Relaxed crystal structures

AgPN2 (I-42d), relaxed in HSE06:
{"group": "I-42d", "cell": {"a": 4.86, "c": 7.449}, "sites": [["Ag", "4a", 0, 0, 0], ["P", "4b", 0, 0, 0.5], ["N", "8d", 0.3787, 0.25, 0.125]]}

NaPN2 (I-42d), relaxed in HSE06:
{"group": "I-42d", "cell": {"a": 4.946, "c": 7.018}, "sites": [["Na", "4a", 0, 0, 0], ["P", "4b", 0, 0, 0.5], ["N", "8d", 0.3757, 0.25, 0.125]]}
